Relaxed surfaces of PdGeSb (P21/c)

Miller indices refer to the conventional cell with roughly a = 6.6 Å, b = 6.5 Å, c = 6.7 Å, beta = 119.8°. A slab's termination, or an adsorbate's site, needn't be the most stable one. Unless it was free, the lattice is the bulk crystal's, which may come from another functional.

A (100) slab with CO added as an adsorbate (CGe8OPd8Sb8), relaxed in r2SCAN with the first 14 atoms held:
26
Lattice="6.4956 0 0 0 6.6024 0 0 0 23.8793" pbc="T T F"
Sb 2.376 0.302 5.909
Sb 0.871 3.603 5.909
Pd 3.319 2.688 6.621
Pd 6.424 5.989 6.621
Ge 5.654 1.757 6.898
Ge 4.09 5.058 6.898
Ge 2.37 1.525 8.607
Ge 0.878 4.826 8.607
Pd 0.08 0.638 9.116
Pd 3.168 3.94 9.116
Sb 5.636 3.088 9.738
Sb 4.108 6.389 9.738
Sb 0.86 0.244 11.641
Sb 2.388 3.545 11.641
Pd 6.42 2.714 12.319
Pd 3.337 5.996 12.261
Ge 4.127 1.816 12.766
Ge 5.627 5.12 12.862
Ge 0.767 1.49 14.381
Ge 2.376 4.924 14.409
Pd 3.107 0.682 14.736
Pd 0.025 3.927 14.922
Sb 3.943 3.069 15.495
Sb 5.5 6.409 15.526
C 0.514 3.496 16.757
O 0.711 3.324 17.865

A (100) slab with CO2H added as an adsorbate (CGe8HO2Pd8Sb8), relaxed in r2SCAN with the first 14 atoms held:
28
Lattice="6.4956 0 0 0 6.6024 0 0 0 23.8793" pbc="T T F"
Sb 2.376 0.302 5.909
Sb 0.871 3.603 5.909
Pd 3.319 2.688 6.621
Pd 6.424 5.989 6.621
Ge 5.654 1.757 6.898
Ge 4.09 5.058 6.898
Ge 2.37 1.525 8.607
Ge 0.878 4.826 8.607
Pd 0.08 0.638 9.116
Pd 3.168 3.94 9.116
Sb 5.636 3.088 9.738
Sb 4.108 6.389 9.738
Sb 0.86 0.244 11.641
Sb 2.388 3.545 11.641
Pd 6.426 2.7 12.293
Pd 3.313 5.972 12.27
Ge 4.146 1.712 12.633
Ge 5.62 5.099 12.748
Ge 0.835 1.713 14.535
Ge 2.289 5.061 14.481
Pd 3.179 0.804 14.734
Pd 0.02 4.079 14.816
Sb 4.043 3.216 15.438
Sb 5.592 6.479 15.476
C 3.301 3.345 17.565
O 2.137 3.237 17.814
H 5.1 3.632 18.128
O 4.216 3.566 18.517
